Relaxed surfaces of Mg2Sn2AsP3 (C2)

Miller indices refer to the conventional cell with roughly a = 13.1 Å, b = 6.0 Å, c = 6.0 Å, beta = 116.9°. A slab's termination, or an adsorbate's site, needn't be the most stable one. Unless it was free, the lattice is the bulk crystal's, which may come from another functional.

A (100) slab (6 As, 12 Mg, 18 P and 12 Sn atoms), relaxed in r2SCAN+rVV10 with the first 28 atoms held:
48
Lattice="5.9495 0 0 0 11.8221 0 0 0 31.657" pbc="T T F"
Mg 4.525 2.962 11.448
Mg 4.525 8.873 11.448
Sn 1.482 0.066 11.486
Sn 1.482 5.977 11.486
P 0.02 1.51 12.939
As 2.995 4.451 12.939
P 0.02 7.421 12.939
As 2.995 10.362 12.939
Sn 4.508 0.066 14.392
Mg 1.465 2.962 14.43
Sn 4.508 5.977 14.392
Mg 1.465 8.873 14.43
P 3.04 1.531 15.824
P 5.945 4.486 15.833
P 3.04 7.442 15.824
P 5.945 10.397 15.833
Mg 1.571 0.006 17.227
Mg 1.571 5.917 17.227
Sn 4.478 3.022 17.265
Sn 4.478 8.933 17.265
As 0.041 1.495 18.718
P 3.016 4.466 18.718
As 0.041 7.406 18.718
P 3.016 10.377 18.718
Mg 4.46 0.006 20.209
Sn 1.554 3.022 20.171
Mg 4.46 5.917 20.209
Sn 1.554 8.933 20.171
As 5.291 8.15 7
P 3.55 9.704 7.113
Sn 1.508 8.886 8.489
Mg 4.727 6.287 8.741
Sn 2.245 3.69 8.819
Mg 4.19 11.419 8.812
P 2.922 1.518 9.938
P 0.081 4.46 9.979
P 2.9 7.399 10.052
P 0.142 10.385 10.053
P 0.136 4.444 21.605
P 2.894 7.43 21.604
P 2.955 1.504 21.678
P 0.115 10.384 21.719
Sn 0.791 0.734 22.838
Mg 4.797 8.463 22.844
Mg 4.259 3.332 22.916
Sn 1.528 5.93 23.168
P 5.435 6.749 24.544
As 3.694 5.194 24.656

A (100) slab (6 As, 12 Mg, 18 P and 12 Sn atoms), relaxed in r2SCAN+rVV10:
48
Lattice="5.9111 0 0 0 11.899 0 0 0 31.6653" pbc="T T F"
P 2.042 0.811 7.104
P 3.71 2.246 7.119
Sn 5.826 1.509 8.509
Mg 3.213 4.1 8.738
Sn 0.65 6.636 8.735
Mg 2.652 10.941 8.762
As 1.353 8.918 9.828
P 4.412 5.978 9.972
P 4.507 0.007 10.108
As 1.302 3.082 10.116
Mg 2.933 7.474 11.427
Mg 2.92 1.475 11.486
Sn 5.829 10.349 11.515
Sn 5.739 4.555 11.605
P 1.405 6.019 12.93
P 1.421 11.843 12.902
P 4.302 3.032 12.977
P 4.338 8.925 12.957
Mg 5.888 1.53 14.292
Sn 2.816 4.495 14.38
Mg 5.874 7.521 14.382
Sn 2.873 10.418 14.387
As 4.408 0.041 15.833
P 1.394 2.99 15.808
As 4.356 5.99 15.833
P 1.394 8.991 15.858
Sn 2.873 1.563 17.278
Mg 5.874 4.46 17.283
Sn 2.816 7.485 17.285
Mg 5.888 10.451 17.374
P 4.338 3.056 18.708
P 1.405 5.961 18.735
P 4.302 8.949 18.689
P 1.421 0.138 18.764
Sn 5.739 7.426 20.06
Sn 5.829 1.632 20.151
Mg 2.933 4.507 20.238
Mg 2.92 10.506 20.18
As 1.302 8.899 21.549
P 4.507 0.075 21.557
P 4.412 6.003 21.693
As 1.353 3.063 21.838
Mg 2.652 1.04 22.903
Sn 0.65 5.344 22.93
Mg 3.213 7.881 22.928
Sn 5.826 10.472 23.157
P 3.71 9.734 24.546
P 2.042 11.169 24.561

A (100) slab (3 As, 6 Mg, 9 P and 6 Sn atoms), relaxed in r2SCAN+rVV10 with the first 12 atoms held:
24
Lattice="5.9111 0 0 0 5.9495 0 0 0 30.204" pbc="T T F"
Mg 2.949 4.525 11.448
Sn 5.845 1.482 11.486
P 4.401 0.02 12.939
As 1.46 2.995 12.939
Mg 2.949 1.465 14.43
Sn 5.845 4.508 14.392
P 4.38 3.04 15.824
P 1.425 5.945 15.833
Mg 5.905 1.571 17.227
Sn 2.889 4.478 17.265
As 4.416 0.041 18.718
P 1.445 3.016 18.718
As 3.706 5.203 7.24
P 2.085 3.656 7.367
Sn 2.898 1.5 8.583
Mg 5.891 4.429 8.6
P 1.37 0.075 10.034
P 4.429 2.915 10.043
Sn 2.898 1.592 20.165
Mg 0.046 4.463 20.218
P 1.424 0.138 21.646
P 4.508 2.885 21.62
Mg 3.399 4.892 22.496
Sn 5.44 1.023 23.111

A (11-1) slab (3 As, 6 Mg, 9 P and 6 Sn atoms), relaxed in r2SCAN+rVV10 with the first 8 atoms held:
24
Lattice="7.1316 0 0 -2.2173 6.7961 0 0 0 24.853" pbc="T T F"
P 5.36 2.466 11.403
Mg 0.605 3.359 11.445
P 0.721 5.899 11.353
Sn 3.096 6.74 11.354
P 1.816 2.481 13.489
Sn 4.198 3.295 13.48
As 4.28 5.887 13.5
Mg -0.392 6.743 13.474
P 5.252 2.623 6.907
P 0.544 5.961 7.108
Mg 5.069 0.203 7.558
Sn 0.225 3.529 7.587
Mg 4.362 3.357 9.193
As 1.888 2.543 9.286
P 4.29 5.896 9.303
Sn -0.465 6.742 9.271
P 5.409 2.459 15.526
Sn 0.648 3.331 15.573
P 0.74 5.862 15.61
Mg 3.137 6.716 15.754
Sn 1.335 0.036 17.233
Mg 4.014 3.558 17.289
As 1.638 2.536 17.852
P 4.16 5.953 17.976

A (30-1) slab (5 As, 10 Mg, 15 P and 10 Sn atoms), relaxed in r2SCAN+rVV10:
40
Lattice="5.9111 0 0 0 16.6177 0 0 0 22.7297" pbc="T T F"
P 1.44 2.052 6.939
As 1.416 6.118 6.984
P 1.583 14.481 6.952
P 1.505 10.162 7.154
Mg 0.325 12.419 7.45
Mg 0.247 16.501 7.507
Sn 0.246 3.937 7.761
Sn 0.181 8.189 7.807
Mg 2.787 1.938 9.121
Sn 2.705 14.462 9.128
As 4.319 12.38 9.195
P 4.256 16.472 9.199
Mg 2.817 6.059 9.317
Sn 2.833 10.278 9.304
P 4.278 4.009 9.386
P 4.239 8.168 9.415
Mg 5.842 12.33 11.299
P 1.358 14.43 11.319
Sn 5.716 16.438 11.251
As 1.383 1.897 11.365
P 1.358 5.981 11.41
Mg 5.842 8.081 11.431
P 1.366 10.206 11.365
Sn 5.716 3.974 11.479
P 4.239 12.244 13.315
P 4.278 16.402 13.344
Sn 2.833 10.133 13.425
Mg 2.817 14.352 13.412
P 4.256 3.939 13.531
As 4.319 8.032 13.534
Mg 2.787 1.856 13.608
Sn 2.705 5.949 13.601
Sn 0.181 12.222 14.922
Sn 0.246 16.475 14.968
Mg 0.247 3.91 15.223
Mg 0.325 7.993 15.279
P 1.505 10.25 15.575
As 1.416 14.293 15.745
P 1.44 1.741 15.79
P 1.583 5.93 15.777

A (001) slab (6 As, 12 Mg, 18 P and 12 Sn atoms), relaxed in r2SCAN+rVV10 with the first 22 atoms held:
48
Lattice="7.1316 0 0 2.2322 10.7591 0 0 0 30.2122" pbc="T T F"
Mg 0.62 0.289 11.774
Mg 5.301 5.669 11.774
As 1.845 2.483 12.457
As 6.527 7.863 12.457
Mg 4.304 1.967 13.141
Mg 1.855 7.347 13.141
P 5.418 4.149 13.811
P 2.968 9.528 13.811
Sn 7.793 3.621 14.466
Sn 5.344 9.001 14.466
P 4.296 0.368 15.106
P 1.846 5.748 15.106
Sn 4.228 5.245 15.746
Sn 8.91 10.625 15.746
P 0.707 2.004 16.401
P 5.389 7.384 16.401
Mg 3.084 1.411 17.071
Mg 7.766 6.791 17.071
As 4.31 3.605 17.755
As 8.992 8.985 17.755
Mg 6.769 3.089 18.438
Mg 4.319 8.469 18.438
As 3.578 5.622 7.375
Mg 6.065 6.344 8.278
P 7.517 8.448 8.326
Mg 1.491 1.476 8.436
P 3.296 3.512 8.505
Sn 5.731 2.368 9.001
Sn 2.696 7.668 9.045
P 4.012 9.951 9.626
P 6.643 4.572 9.919
Sn 6.455 9.495 10.373
Sn 1.903 4.271 10.583
P 5.329 0.899 11.075
P 2.987 6.401 11.195
P 7.941 5.277 18.996
P 5.271 10.712 19.131
Sn 7.631 10.095 19.74
Sn 3.113 4.747 19.753
P 6.584 1.471 20.389
P 4.517 6.766 20.526
Sn 7.05 6.298 21.085
Sn 1.777 0.728 21.276
Mg 3.174 8.549 21.706
P 2.657 3.232 21.822
P 7.798 8.612 21.8
Mg 5.638 3.106 22.028
As 7.93 4.409 22.867

A (210) slab (5 As, 10 Mg, 15 P and 10 Sn atoms), relaxed in r2SCAN+rVV10 with the first 8 atoms held:
40
Lattice="5.9495 0 0 0.0409 16.5333 0 0 0 22.6655" pbc="T T F"
Sn 4.478 0.771 11.292
P 3.016 2.82 11.322
P 2.991 6.971 11.31
Mg 4.566 8.969 11.307
As 3.036 11.076 11.332
Sn 4.549 13.183 11.304
P 3.081 15.231 11.304
Mg 4.46 4.9 11.373
As 2.849 15.378 6.814
P 2.985 2.904 6.982
P 2.778 11.17 6.972
P 2.885 6.981 7.084
Mg 4.135 9.178 7.535
Mg 4.116 13.19 7.533
Sn 4.13 0.769 7.622
Sn 4.133 4.949 7.713
Sn 1.588 11.165 9.111
Mg 1.604 2.769 9.199
Sn 1.55 7.11 9.22
P 0.068 9.113 9.228
P 0.069 13.198 9.234
Mg 1.601 15.236 9.183
P 0.044 0.783 9.267
As 0.141 4.916 9.318
P 0.152 8.992 13.344
As 0.039 0.715 13.433
P 0.077 4.839 13.376
Sn 1.535 6.865 13.389
P 0.095 13.139 13.351
Sn 1.617 2.8 13.484
Mg 1.562 11.094 13.499
Mg 1.663 15.169 13.451
Sn 4.206 9.016 14.902
Sn 4.162 13.196 14.964
Mg 4.007 0.705 15.15
Mg 4.193 4.717 15.108
As 2.873 6.96 15.645
P 2.756 2.787 15.655
P 3.062 11.054 15.655
P 2.885 15.054 15.714

A (101) slab (5 As, 10 Mg, 15 P and 10 Sn atoms), relaxed in r2SCAN+rVV10:
40
Lattice="5.9111 0 0 0 16.5591 0 0 0 22.6682" pbc="T T F"
As 1.257 14.703 6.776
P 1.383 10.457 6.917
P 1.379 2.411 7.1
P 1.466 6.425 7.064
Mg 2.628 12.618 7.416
Mg 2.635 0.192 7.454
Sn 2.589 8.572 7.718
Sn 2.65 4.405 7.797
P 4.507 12.691 9.134
Sn 0.12 14.727 9.057
P 4.496 0.212 9.166
Sn 0.013 2.259 9.223
Mg 0.153 10.671 9.163
Mg 0.11 6.424 9.298
P 4.536 4.373 9.366
As 4.548 8.537 9.37
Mg 3.027 0.194 11.22
Sn 3.022 12.699 11.175
P 1.501 14.724 11.23
As 1.541 2.372 11.334
P 1.539 10.651 11.334
Mg 3.027 4.55 11.448
P 1.501 6.579 11.438
Sn 3.022 8.603 11.493
P 4.536 0.371 13.302
As 4.548 12.765 13.298
Sn 0.013 2.485 13.445
Mg 0.11 14.878 13.37
P 4.496 4.532 13.502
P 4.507 8.611 13.534
Mg 0.153 10.631 13.505
Sn 0.12 6.575 13.612
Sn 2.65 0.338 14.871
Sn 2.589 12.73 14.951
Mg 2.635 4.551 15.214
Mg 2.628 8.685 15.252
P 1.379 2.333 15.569
P 1.466 14.878 15.604
P 1.383 10.845 15.751
As 1.257 6.6 15.892

A (40-1) slab (8 As, 16 Mg, 24 P and 16 Sn atoms), relaxed in r2SCAN+rVV10 with the first 22 atoms held:
64
Lattice="5.9111 0 0 0 21.2983 0 0 0 27.2345" pbc="T T F"
Mg 2.949 1.131 11.534
Mg 5.905 11.78 11.534
P 4.401 3.153 12.003
P 1.445 13.802 12.003
Mg 2.949 5.176 12.472
Mg 5.905 15.825 12.472
P 4.38 7.256 12.788
P 1.425 17.905 12.788
Sn 2.889 9.245 13.218
Sn 5.845 19.894 13.218
As 1.46 0.655 13.617
As 4.416 11.304 13.617
Sn 5.845 2.714 14.017
Sn 2.889 13.363 14.017
P 1.425 4.703 14.447
P 4.38 15.352 14.447
Mg 5.905 6.783 14.763
Mg 2.949 17.432 14.763
P 1.445 8.805 15.232
P 4.401 19.454 15.232
Mg 2.949 0.179 15.7
Mg 5.905 10.828 15.7
Sn 5.296 13.458 7.392
As 3.479 20.34 7.468
P 4.396 3.657 7.842
P 1.599 14.612 7.864
Sn 3.058 1.553 8.171
P 4.622 8.065 8.517
Mg 0.64 16.809 8.531
Mg 3.336 5.919 8.611
P 1.814 19.15 8.662
Mg 5.705 20.613 9.146
Mg 3.258 9.922 9.441
P 4.421 12.226 9.51
P 1.152 1.416 9.696
Sn 5.81 3.573 9.96
Sn 2.903 14.199 9.974
As 1.436 5.618 10.346
As 4.509 16.351 10.264
Sn 5.765 7.705 10.673
Sn 2.949 18.396 10.833
P 1.414 9.677 11.183
P 4.403 20.366 11.258
P 1.447 12.891 15.977
P 4.369 2.281 16.051
Sn 5.905 14.861 16.401
Sn 2.81 4.254 16.561
As 4.392 6.34 16.888
As 1.553 16.905 16.971
Sn 2.855 8.385 17.275
Sn 5.858 19.057 17.26
P 4.107 10.542 17.538
P 1.465 21.031 17.725
Mg 0.302 2.036 17.793
Mg 2.75 12.644 18.089
Mg 0.38 6.039 18.623
P 4.77 14.106 18.572
P 1.666 3.893 18.717
Mg 3.595 16.448 18.704
Sn 0.103 10.405 19.064
P 1.441 8.302 19.392
P 4.555 18.645 19.37
As 0.523 12.917 19.766
Sn 2.341 19.799 19.843

A (201) slab (8 As, 16 Mg, 24 P and 16 Sn atoms), relaxed in r2SCAN+rVV10 with the first 22 atoms held:
64
Lattice="5.9111 0 0 0 21.2296 0 0 0 27.2763" pbc="T T F"
Mg 2.949 1.462 11.601
Mg 5.905 12.076 11.601
As 4.416 9.981 12.019
As 1.46 20.596 12.019
Mg 5.905 7.885 12.436
Mg 2.949 18.5 12.436
P 4.38 5.89 12.813
P 1.425 16.504 12.813
Sn 5.845 3.879 13.215
Sn 2.889 14.493 13.215
P 4.401 1.861 13.638
P 1.445 12.476 13.638
Sn 2.889 10.459 14.061
Sn 5.845 21.074 14.061
P 1.425 8.448 14.463
P 4.38 19.063 14.463
Mg 2.949 6.452 14.84
Mg 5.905 17.067 14.84
As 1.46 4.357 15.258
As 4.416 14.971 15.258
Mg 2.949 2.261 15.676
Mg 5.905 12.876 15.676
P 2.31 3.34 7.527
P 1.454 20.048 7.846
P 4.19 9.146 7.919
Sn 2.739 0.948 8.221
Sn 5.093 11.495 8.319
As 1.193 15.686 8.424
As 3.994 4.634 8.578
Mg 5.351 7.093 8.64
Mg 2.6 17.852 8.67
Mg 0.17 3.127 9.098
Mg 2.708 13.796 9.328
P 1.412 11.553 9.498
P 4.683 1.069 9.703
Sn 5.904 20.122 9.937
Sn 2.778 9.464 9.961
P 1.351 7.368 10.341
P 4.442 18.128 10.368
Sn 0.045 16.08 10.688
Sn 2.867 5.386 10.854
P 4.403 14.101 11.205
P 1.391 3.433 11.257
P 4.347 10.905 16.02
P 1.447 0.236 16.072
Sn 5.823 8.951 16.423
Sn 3.001 19.487 16.588
P 4.307 6.969 16.935
P 1.487 17.44 16.908
Sn 5.733 4.874 17.315
Sn 2.948 15.445 17.339
P 1.727 13.268 17.573
P 4.368 2.784 17.778
Mg 5.664 0.541 17.948
Mg 3.126 11.211 18.178
Mg 2.396 7.245 18.636
Mg 5.556 17.715 18.607
As 1.039 9.704 18.698
As 4.149 19.881 18.852
Sn 2.137 2.843 18.957
Sn 5.695 13.389 19.056
P 1.234 5.191 19.357
P 4.409 15.52 19.43
P 5.266 10.997 19.749

A (310) slab (8 As, 16 Mg, 24 P and 16 Sn atoms), relaxed in r2SCAN+rVV10 with the first 22 atoms held:
64
Lattice="10.9882 0 0 3.1992 11.4608 0 0 0 27.2305" pbc="T T F"
P 4.861 1.715 11.616
P 6.461 7.445 11.616
Mg 7.925 5.401 12.002
Mg 9.525 11.131 12.002
As 8.723 0.59 12.438
As 10.322 6.32 12.438
Sn 11.912 4.306 12.822
Sn 13.511 10.036 12.822
P 3.253 5.18 13.222
P 4.853 10.91 13.222
Sn 4.827 3.248 13.615
Sn 6.427 8.978 13.615
P 7.15 4.117 14.044
P 8.749 9.848 14.044
Mg 8.717 2.18 14.501
Mg 10.317 7.911 14.501
P 11.08 3.046 14.843
P 12.679 8.777 14.843
Mg 1.556 1.002 15.23
Mg 3.156 6.732 15.23
As 3.953 1.921 15.666
As 5.553 7.652 15.666
P 5.675 1.566 7.629
P 6.465 6.582 7.942
Sn 3.224 1.52 8.005
P 11.207 6.242 8.149
P 9.622 0.591 8.156
Mg 8.799 5.485 8.392
Mg 10.465 11.267 8.438
Mg 1.712 4.35 8.836
As 4.704 5.393 8.967
As 5.667 10.69 9.018
Mg 3.124 10.186 9.062
Sn 7.164 8.568 9.484
Sn 5.819 3.084 9.613
P 9.515 9.484 9.973
P 8.156 3.784 10.115
Sn 9.68 1.81 10.285
Sn 11.14 7.541 10.25
P 1.021 2.788 10.806
P 2.477 8.479 10.815
Mg 2.514 0.768 11.224
Mg 4.124 6.587 11.242
Sn 7.067 5.645 16.045
Sn 8.776 11.361 16.017
P 9.41 6.546 16.519
P 7.9 0.828 16.572
Sn 10.877 4.542 16.855
Sn 12.707 10.298 16.873
P 2.287 5.256 17.108
P 4.137 10.998 17.295
Mg 3.932 3.491 17.766
Mg 5.808 8.994 17.845
Mg 9.899 8.331 18.221
P 8.077 10.124 18.167
P 6.047 4.848 18.255
Mg 7.686 2.596 18.473
Sn 2.93 7.02 18.675
Sn 0.976 1.493 18.798
As 10.173 3.353 19.105
As 12.258 9 19.155
P 5.353 6.695 19.308
Sn 5.198 0.885 19.387
P 3.093 2.164 19.853

A (10-1) slab (8 As, 16 Mg, 24 P and 16 Sn atoms), relaxed in r2SCAN+rVV10:
64
Lattice="11.5581 0 0 0 11.8221 0 0 0 26.2888" pbc="T T F"
As 0.551 8.118 7.089
P 2.202 9.723 7.106
P 7.971 9.813 7.738
P 6.609 8.276 7.852
Sn 9.76 3.216 8.369
Sn 6.771 0.29 8.573
Sn 7.802 5.971 8.636
Mg 4.106 8.951 8.562
Sn 10.292 8.835 8.863
Mg 1.684 11.347 8.88
Mg 1.119 6.348 8.971
Mg 4.844 2.509 9.089
P 8.6 1.485 9.917
P 11.548 4.337 9.942
As 5.864 4.674 9.988
P 2.872 1.409 10.16
As 5.689 10.334 10.228
P 2.928 7.46 10.272
P 8.914 7.391 10.405
P 11.456 10.486 10.363
Sn 1.407 3.001 11.539
Mg 9.808 0.073 11.623
Mg 7.27 2.962 11.554
Mg 10.328 5.789 11.663
Sn 4.339 5.947 11.685
Mg 7.264 8.821 11.692
Sn 1.431 8.96 11.697
Sn 4.255 11.805 11.788
As 11.443 1.49 13.033
P 2.896 4.405 13.041
P 8.703 4.45 13.043
P 5.768 1.516 13.103
P 5.748 7.427 13.186
P 8.62 10.316 13.248
P 2.813 10.361 13.246
As 0.073 7.401 13.256
Sn 7.261 5.894 14.501
Sn 7.177 0.036 14.604
Mg 4.252 2.91 14.597
Sn 10.085 3.049 14.592
Mg 1.188 11.7 14.626
Mg 1.708 5.984 14.666
Mg 4.246 8.873 14.735
Sn 10.109 8.912 14.75
P 2.602 1.48 15.884
P 0.06 4.575 15.926
P 8.588 1.549 16.017
As 5.827 4.423 16.06
P 8.644 7.32 16.129
P 11.526 10.249 16.347
As 5.652 10.585 16.301
P 2.916 7.396 16.372
Mg 6.672 8.42 17.2
Mg 10.397 0.437 17.318
Sn 1.224 2.924 17.426
Mg 9.832 5.436 17.409
Sn 3.714 0.06 17.653
Mg 7.41 3.04 17.727
Sn 4.745 6.201 17.716
Sn 1.756 9.127 17.92
P 4.907 2.365 18.437
P 3.545 3.902 18.551
As 10.965 2.207 19.2
P 9.314 3.812 19.183
